Relaxed crystal structures

ErCuO2 (R-3m), relaxed in r2SCAN:
{"group": "R-3m", "cell": {"a": 3.472, "c": 17.005}, "sites": [["Cu", "3a", 0, 0, 0], ["Er", "3b", 0, 0, 0.5], ["O", "6c", 0, 0, 0.1065]]}

CsErO2 (P63/mmc), relaxed in r2SCAN:
{"group": "P6_3/mmc", "cell": {"a": 3.49, "c": 13.618}, "sites": [["Er", "2a", 0, 0, 0], ["Cs", "2d", "1/3", "2/3", 0.75], ["O", "4f", "1/3", "2/3", 0.0813]]}

ErAuO2 (R-3m), relaxed in r2SCAN:
{"group": "R-3m", "cell": {"a": 3.493, "c": 18.113}, "sites": [["Au", "3a", 0, 0, 0], ["Er", "3b", 0, 0, 0.5], ["O", "6c", 0, 0, 0.1117]]}

ErCuOS (R-3m), relaxed in r2SCAN:
{"group": "R-3m", "cell": {"a": 3.76, "c": 29.336}, "sites": [["Er", "6c", 0, 0, 0.3812], ["Cu", "6c", 0, 0, 0.1926], ["S", "6c", 0, 0, 0.111], ["O", "6c", 0, 0, 0.3049]]}

Er3O4I (P4/mmm), relaxed in r2SCAN:
{"group": "P4/mmm", "cell": {"a": 3.887, "c": 9.174}, "sites": [["Er", "1a", 0, 0, 0], ["Er", "2h", 0.5, 0.5, 0.2437], ["O", "4i", 0, 0.5, 0.1473], ["I", "1b", 0, 0, 0.5]]}

LaOS (Cmce), relaxed in r2SCAN:
{"group": "Cmce", "cell": {"a": 13.269, "b": 5.95, "c": 5.945}, "sites": [["La", "8d", 0.1612, 0, 0], ["O", "8e", 0.25, 0.2442, 0.25], ["S", "8f", 0, 0.3753, 0.125]]}
